Relaxed surfaces of AuIn6Cs2 (I4/mmm)

Miller indices refer to the conventional cell with roughly a = 4.8 Å, c = 25.1 Å. A slab's termination, or an adsorbate's site, needn't be the most stable one. Unless it was free, the lattice is the bulk crystal's, which may come from another functional.

A (001) slab (1 Au, 2 Cs and 6 In atoms), relaxed in r2SCAN+rVV10:
9
Lattice="4.8125 0 0 0 4.8125 0 0 0 26.1896" pbc="T T F"
Cs 0 0 8.149
In 2.406 2.406 9.713
In 2.406 0 11.529
In 0 2.406 11.529
Au 0 0 13.095
In 2.406 0 14.66
In 0 2.406 14.66
In 2.406 2.406 16.477
Cs 0 0 18.041

A (112) slab (4 Au, 8 Cs and 24 In atoms), relaxed in r2SCAN+rVV10 with the first 12 atoms held:
36
Lattice="6.8059 0 0 0 13.1101 0 0 0 28.7851" pbc="T T F"
In 0 8.969 11.874
Au 3.403 12.227 12.749
In 0 2.375 13.625
Cs 3.403 3.853 14.023
In 1.701 10.279 13.988
In 5.104 10.279 13.988
In 1.701 0.181 14.797
In 5.104 0.181 14.797
Cs 0 6.607 14.763
In 3.403 8.086 15.16
Au 0 11.344 16.036
In 3.403 1.491 16.911
Cs 0 10.605 6.972
In 3.403 11.178 8.248
In 1.883 0.893 8.355
In 4.923 0.893 8.355
Cs 0 4.323 9.735
In 3.403 3.066 9.958
Au 0 12.906 10.008
In 1.805 10.999 10.759
In 5.001 10.999 10.759
Cs 3.403 7.445 11.05
In 1.787 1.179 11.639
In 5.019 1.179 11.639
In 1.616 9.281 17.147
In 5.19 9.281 17.147
Cs 0 3.016 17.735
In 1.598 12.571 18.027
In 5.208 12.571 18.027
In 0 7.395 18.827
Au 3.403 10.665 18.777
Cs 3.403 6.138 19.05
In 1.52 9.567 20.43
In 5.286 9.567 20.43
In 0 12.393 20.537
Cs 3.403 12.966 21.813

A (213) slab (10 Au, 20 Cs and 60 In atoms), relaxed in r2SCAN+rVV10 with the first 36 atoms held:
90
Lattice="13.1101 0 0 1.7666 21.4494 0 0 0 26.8074" pbc="T T F"
Cs 9.257 4.636 11.487
Cs 10.14 15.361 11.487
In 12.929 6.493 11.703
In 13.812 17.218 11.703
In 2.831 3.006 11.976
In 3.714 13.731 11.976
In 10.736 1.275 12.152
In 11.619 12 12.152
Au 1.767 8.492 12.361
Au 2.65 19.217 12.361
In 5.024 4.985 12.57
In 5.908 15.71 12.57
In 12.929 3.254 12.746
In 13.812 13.979 12.746
In 3.714 10.492 13.018
In 4.597 21.216 13.018
Cs 6.503 1.624 13.235
Cs 7.387 12.349 13.235
Cs 10.14 8.883 13.573
Cs 11.023 19.607 13.573
In 12.929 0.015 13.789
In 13.812 10.74 13.789
In 3.714 7.252 14.061
In 4.597 17.977 14.061
In 11.619 5.522 14.237
In 12.502 16.246 14.237
Au 1.767 2.014 14.446
Au 2.65 12.739 14.446
In 5.908 9.231 14.656
In 6.791 19.956 14.656
In 0.702 7.5 14.832
In 1.586 18.225 14.832
In 3.714 4.013 15.104
In 4.597 14.738 15.104
Cs 7.387 5.87 15.32
Cs 8.27 16.595 15.32
Cs 3.52 4.964 7.555
Cs 4.17 14.715 7.912
In 13.095 16.201 8.528
In 11.969 5.353 8.618
In 0.843 7.578 8.647
In 2.029 18.327 8.676
Cs 8.669 0.516 8.765
Cs 9.47 11.216 8.836
In 1.786 1.996 8.992
In 12.589 13.376 9.429
In 11.983 2.479 9.562
In 3.06 9.208 9.845
In 10.903 7.841 9.948
In 1.999 12.072 9.946
In 11.646 18.401 9.862
In 3.907 20.315 9.87
In 4.351 0.97 10.114
Au 0.985 4.433 10.333
In 5.011 11.464 10.353
Au 1.74 14.993 10.406
In 13.062 9.844 10.608
In 13.711 20.303 10.577
Cs 7.279 18.808 10.837
Cs 6.534 8.051 10.935
In 2.912 6.318 11.032
In 3.728 16.997 10.994
Au 0.615 0.863 11.245
Au 2.918 9.643 15.562
In 0.621 4.189 15.776
In 1.572 14.959 15.813
Cs 10.109 2.456 15.872
Cs 11.131 13.148 15.97
In 3.581 0.662 16.199
In 4.699 11.653 16.231
Au 3.559 16.963 16.401
Au 2.548 6.074 16.474
In 13.399 20.492 16.454
In 12.293 9.537 16.694
In 5.74 2.665 16.859
In 1.392 11.641 16.937
In 6.763 13.554 16.945
In 3.301 19.883 16.861
In 0.473 1.298 16.962
In 4.661 8.028 17.246
In 5.82 18.58 17.378
In 1.747 8.511 17.816
Cs 7.974 9.991 18.042
Cs 8.939 20.74 17.972
In 3.271 13.629 18.131
In 2.69 2.929 18.16
In 4.674 5.153 18.189
In 5.315 15.755 18.279
Cs 14.24 17.241 18.895
Cs 13.124 5.542 19.252

A (110) slab (3 Au, 6 Cs and 18 In atoms), relaxed in r2SCAN+rVV10 with the first 13 atoms held:
27
Lattice="6.8059 0 0 -3.4029 12.6607 0 0 0 26.5888" pbc="T T F"
In 1.701 1.559 11.593
In 5.104 1.559 11.593
In -1.701 11.101 11.593
In 1.701 11.101 11.593
Au 3.403 0 13.294
In 0 3.373 13.294
Cs 3.403 4.905 13.294
Cs 0 7.756 13.294
In 3.403 9.287 13.294
In 1.701 1.559 14.996
In 5.104 1.559 14.996
In -1.701 11.101 14.996
In 1.701 11.101 14.996
In 4.815 0.003 8.273
In -1.412 12.657 8.273
Cs 0 3.685 8.497
Cs 3.403 8.976 8.497
In 3.403 2.661 9.447
In 0 10 9.447
Au 0 0 10.073
Au 0 0 16.516
In 3.403 2.661 17.142
In 0 10 17.142
Cs 0 3.685 18.091
Cs 3.403 8.976 18.091
In 4.815 0.003 18.316
In -1.412 12.657 18.316

A (215) slab (12 Au, 24 Cs and 72 In atoms), relaxed in r2SCAN+rVV10 with the first 42 atoms held:
108
Lattice="14.7714 0 0 -6.932 20.0435 0 0 0 28.2645" pbc="T T F"
Cs 12.919 5.346 12.089
Cs 2.068 15.368 12.089
Au 4.704 7.404 12.152
Cs 11.259 9.462 12.214
Au 8.623 17.426 12.152
Cs 0.408 19.484 12.214
In 13.448 1.673 12.481
In 7.216 8.732 12.532
In 2.596 11.695 12.481
In -3.636 18.754 12.532
In 1.407 2.916 12.761
In 5.327 12.938 12.761
In 6.432 5.573 13.522
In -4.419 15.594 13.522
In 9.163 6.816 13.803
In 4.543 9.778 13.752
In -1.689 16.837 13.803
In -6.309 19.8 13.752
Au 3.136 1.084 14.132
Cs 0.5 9.048 14.07
Au 7.055 11.106 14.132
Cs 4.419 19.07 14.07
Cs 9.692 3.142 14.195
Cs -1.16 13.164 14.195
In 5.648 2.413 14.513
In 1.028 5.375 14.461
In 9.568 12.435 14.513
In 4.948 15.397 14.461
In 3.759 6.618 14.742
In 7.679 16.64 14.742
In 8.784 9.275 15.503
In -2.068 19.296 15.503
In 2.975 3.458 15.733
In 6.895 13.48 15.733
In 7.595 0.496 15.784
In -3.257 10.518 15.784
Cs 13.703 2.729 16.051
Au 5.488 4.787 16.113
Cs 2.852 12.75 16.051
Au 9.407 14.808 16.113
Cs 12.043 6.844 16.175
Cs 1.192 16.866 16.175
Cs 5.654 3.227 7.714
Cs 8.312 12.661 7.661
Cs 1.4 11.595 8.421
In 3.141 15.608 8.456
Cs 11.422 1.117 8.618
In 2.516 1.651 8.757
In 3.028 6.584 8.774
In 6.109 15.874 8.837
Au 0.219 0.291 9.037
In 0.272 5.545 8.959
In 5.747 7.621 9.477
In 5.427 10.619 9.519
In -2.313 19.741 9.485
In 8.228 9.266 9.59
In -4.938 18.381 9.659
In 4.466 13.271 9.841
In -0.201 2.828 9.921
Cs -1.838 15.939 9.928
In 9.117 15.603 10.043
Cs 8.993 5.702 10.165
Au 2.411 3.992 10.284
In 0.326 8.163 10.301
In 4.105 17.806 10.315
In 3.075 9.191 10.769
Au 7.055 13.987 10.793
In 4.912 4.971 10.873
In 6.696 19.074 10.953
In 7.958 11.537 11.508
In -4.398 13.296 11.459
In 4.078 1.858 11.565
In 6.888 3.042 11.763
In 2.063 6.261 11.892
In 6.042 16.269 11.976
In -2.783 15.965 16.289
In 8.128 5.93 16.372
In 3.304 9.149 16.502
In 6.114 10.332 16.699
In 2.233 0.654 16.757
In 7.657 18.938 16.806
In -3.437 13.16 17.311
In 5.279 7.22 17.391
In 7.116 2.999 17.495
Au -3.795 18.247 17.472
In -0.845 14.428 17.95
In 9.865 4.028 17.964
Au 7.78 8.199 17.98
Cs 1.198 6.488 18.1
In 8.914 16.631 18.222
In 10.392 9.363 18.343
Cs 5.097 16.296 18.337
In -1.207 18.963 18.423
In 8.197 13.853 18.606
In 4.765 1.572 18.746
In 1.963 2.924 18.675
In 4.444 4.57 18.787
In 5.573 12.493 18.78
Au 9.972 11.9 19.228
In 9.919 6.646 19.306
In -2.849 16.36 19.428
In 7.163 5.607 19.491
In 7.675 10.54 19.507
Cs -1.23 11.074 19.646
Cs 8.791 0.596 19.843
In 0.118 16.626 19.809
Cs 4.537 8.964 20.551
Cs -5.052 19.574 20.604

A (211) slab (5 Au, 10 Cs and 30 In atoms), relaxed in r2SCAN+rVV10 with the first 15 atoms held:
45
Lattice="10.761 0 0 3.2283 12.7064 0 0 0 26.8382" pbc="T T F"
Cs 9.685 8.001 11.69
In 9.685 3.635 12.061
In 4.304 1.827 12.215
In 7.533 11.426 12.479
In 12.913 9.618 12.633
Cs 2.152 5.252 13.004
In 7.533 1.918 13.287
Au 2.152 0.365 13.419
In 10.761 11.517 13.551
Cs 5.381 8.184 13.834
In 5.381 3.817 14.206
In 10.761 2.009 14.359
In 3.228 11.608 14.623
In 8.609 9.801 14.777
Cs 8.609 5.434 15.148
Cs 10.64 4.068 8.107
Cs 3.395 9.38 8.127
In 10.241 9.192 8.31
In 5.652 1.648 9.007
In 8.65 11.436 9.143
In 2.655 0.043 9.263
In 3.23 3.135 9.615
Au 10.569 0.023 9.784
In 8.418 1.696 10.114
In 6.543 9.617 10.189
In 11.601 11.149 10.316
Cs 6.371 5.107 10.547
In 1.129 1.916 11.322
Au 6.412 0.173 11.426
In 4.382 11.156 11.615
In 3.15 2.279 15.224
Au 8.653 0.556 15.412
In 6.403 11.519 15.516
Cs 11.923 8.329 16.291
In 6.693 2.286 16.523
In 0.99 3.818 16.649
In 9.876 11.74 16.725
Au 4.496 0.706 17.054
In 4.302 10.3 17.223
In 1.649 0.686 17.575
In 9.644 1.999 17.696
In 12.642 11.788 17.831
In 8.052 4.243 18.529
Cs 4.138 4.056 18.711
Cs 7.653 9.368 18.731

A (314) slab (7 Au, 14 Cs and 42 In atoms), relaxed in r2SCAN+rVV10 with the first 23 atoms held:
63
Lattice="13.1101 0 0 1.7666 15.1155 0 0 0 26.4219" pbc="T T F"
In 3.258 8.812 11.247
Cs 3.853 1.082 11.605
In 1.064 6.77 11.563
In 1.948 14.328 11.563
Au 13.11 12.258 11.938
In 10.279 2.629 12.313
Cs 7.49 8.318 12.271
In 11.163 10.187 12.313
In 8.086 0.587 12.629
In 2.375 4.319 12.726
In 13.291 2.277 13.042
In 14.174 9.835 13.042
Cs 4.737 11.704 13.084
Au 12.227 7.764 13.418
Cs 6.607 3.824 13.751
In 10.279 5.694 13.793
In 11.163 13.251 13.793
In 8.969 11.209 14.109
In 3.258 14.941 14.206
In 13.291 5.342 14.522
In 14.174 12.899 14.522
Cs 3.853 7.211 14.564
Au 11.344 3.271 14.897
Cs 9.403 1.393 7.857
Cs 5.452 9.94 8.082
In 13.906 13.688 8.471
In 2.095 7.921 8.597
In 1.179 0.723 8.838
In 12.517 8.908 8.82
Au 13.104 6.086 9.178
In 11.726 11.839 9.427
In 9.698 9.588 9.53
In 3.906 13.13 9.599
In 11.285 4.115 9.662
Cs 4.655 5.329 9.686
In 1.205 3.577 9.898
In 1.649 11.006 9.912
Au 12.183 1.605 10.511
Cs 8.299 12.927 10.625
In 8.78 4.929 10.859
In 10.987 7.096 10.914
In 12.033 14.66 10.98
In 10.124 8.65 15.025
In 9.246 1.321 15.218
Cs 7.51 14.591 15.556
In 12.373 0.836 15.75
In 7.977 6.682 15.698
In 13.235 8.304 16.038
In 2.419 10.379 15.97
Au 12.188 14.044 16.3
Cs 2.683 3.05 16.46
In 9.66 4.488 16.744
In 10.107 12.232 16.816
In 13.053 11.471 17.044
In 7.498 2.481 17.34
Au 11.072 9.678 17.364
In 12.651 5.684 17.518
Cs 7.111 9.877 17.485
In 12.116 2.873 17.835
In 10.119 7.232 18.054
In 9.925 0.758 18.283
Cs 2.573 13.824 18.284
Cs 9.533 4.184 20.44

A (312) slab (7 Au, 14 Cs and 42 In atoms), relaxed in r2SCAN+rVV10 with the first 23 atoms held:
63
Lattice="13.1101 0 0 -3.5331 14.8025 0 0 0 26.7899" pbc="T T F"
Cs 7.49 0.223 11.568
In 0.181 3.955 11.584
In -1.586 11.356 11.584
In 7.202 7.977 11.751
Au 12.227 1.354 12.153
In 0.608 9.533 12.556
Cs 3.853 2.484 12.739
In 9.396 6.154 12.723
In 7.629 13.555 12.723
In -0.702 6.873 13.095
Cs 4.84 10.543 13.079
In -2.469 14.274 13.095
In 8.086 3.495 13.262
Au 9.577 11.673 13.664
In 1.491 5.05 14.067
In 10.279 1.671 14.234
In 8.513 9.072 14.234
Cs 1.204 12.804 14.25
In 0.181 2.39 14.606
Cs 5.724 6.06 14.59
In -1.586 9.791 14.606
In 5.436 13.814 14.773
Au 10.46 7.19 15.175
Cs 3.083 0.61 7.037
Cs 7.864 9.988 7.372
In 10.287 4.809 8.282
In 8.999 2.159 8.432
In -1.326 11.819 8.356
In 0.095 5.381 8.612
In 9.406 13.108 9.23
In 2.336 3.667 9.376
Cs 2.205 11.177 9.373
In 9.304 7.254 9.643
In 10.998 0.481 9.699
Cs 6.506 4.648 9.717
Au 10.487 9.706 9.668
In 0.821 1.223 9.949
In -0.434 8.089 9.927
In 6.425 12.5 10.111
In -0.557 13.938 10.663
Au 11.341 5.69 10.826
Cs 3.003 6.961 11.049
In 10.199 3.159 11.161
In 8.412 10.628 11.317
In 7.407 11.782 15.446
In 9.257 4.613 15.667
In 2.516 0.763 15.826
In -0.672 5.414 15.992
Cs 1.998 8.398 16.03
In -2.242 12.812 15.979
Cs 6.71 1.807 16.626
Au 11.277 2.909 16.644
In 6.587 9.126 16.653
In 10.162 0.378 17.23
In 0.023 0.864 17.352
In 8.554 7.051 17.354
In -0.794 10.635 17.424
Au 8.57 13.143 17.479
In 9.302 10.29 17.592
In -1.547 7.779 17.806
Cs 1.752 4 18.342
In 10.51 4.895 18.579
Cs 5.343 11.988 18.853

A (118) slab (10 Au, 20 Cs and 60 In atoms), relaxed in r2SCAN+rVV10 with the first 22 atoms held:
90
Lattice="13.6117 0 0 3.4029 18.5896 0 0 0 28.1981" pbc="T T F"
Cs 6.806 8.922 12.825
Cs 13.612 8.922 12.825
Cs 6.806 4.488 13.055
Cs 13.612 4.488 13.055
In 3.403 9.965 13.947
In 10.209 9.965 13.947
In 5.104 12.446 14.116
In 8.507 12.446 14.116
In 11.91 12.446 14.116
In 15.313 12.446 14.116
Au 3.403 14.754 14.099
Au 10.209 14.754 14.099
In 5.104 17.062 14.082
In 8.507 17.062 14.082
In 11.91 17.062 14.082
In 15.313 17.062 14.082
In 6.806 0.954 14.252
In 13.612 0.954 14.252
Cs 3.403 6.43 15.143
Cs 10.209 6.43 15.143
Cs 3.403 1.996 15.373
Cs 10.209 1.996 15.373
Cs 6.868 14.073 7.969
Cs 13.673 14.073 7.969
In 4.146 1.442 8.472
In 10.952 1.442 8.472
Cs 2.861 5.932 8.484
Cs 9.667 5.932 8.484
In 3.524 15.206 9.051
In 10.33 15.206 9.051
In 1.71 2.655 9.449
In 8.516 2.655 9.449
In 5.805 3.656 9.352
In 12.611 3.656 9.352
In 5.322 17.585 9.354
In 12.128 17.585 9.354
In 8.287 17.21 9.48
In 15.093 17.21 9.48
Au 6.59 0.74 9.832
Au 13.396 0.74 9.832
Cs 3.443 11.515 10.437
Cs 10.248 11.515 10.437
In 3.538 3.627 11.549
In 10.344 3.627 11.549
In 6.843 12.512 11.577
In 13.648 12.512 11.577
In 8.587 14.938 11.738
In 15.393 14.938 11.738
In 5.042 14.907 11.751
In 11.848 14.907 11.751
In 1.753 0.895 11.928
In 8.559 0.895 11.928
Au 6.78 17.131 11.864
Au 13.586 17.131 11.864
In 4.887 1.022 11.969
In 11.693 1.022 11.969
In 5.322 9.896 16.229
In 12.128 9.896 16.229
In 8.456 10.023 16.27
In 15.262 10.023 16.27
Au 6.832 12.376 16.334
Au 13.638 12.376 16.334
In 8.569 14.601 16.447
In 15.375 14.601 16.447
In 5.025 14.57 16.46
In 11.831 14.57 16.46
In 6.671 7.291 16.649
In 13.477 7.291 16.649
In 6.769 16.996 16.621
In 13.575 16.996 16.621
Cs 3.363 17.993 17.761
Cs 10.169 17.993 17.761
Au 3.619 10.178 18.366
Au 10.425 10.178 18.366
In 1.693 8.263 18.749
In 8.499 8.263 18.749
In 5.325 12.298 18.718
In 12.131 12.298 18.718
In 4.404 7.263 18.846
In 11.21 7.263 18.846
In 8.29 11.923 18.844
In 15.095 11.923 18.844
In 3.281 14.302 19.147
In 10.087 14.302 19.147
Cs 7.348 4.986 19.714
Cs 14.154 4.986 19.714
In 6.063 9.476 19.727
In 12.869 9.476 19.727
Cs 6.744 15.435 20.229
Cs 13.55 15.435 20.229
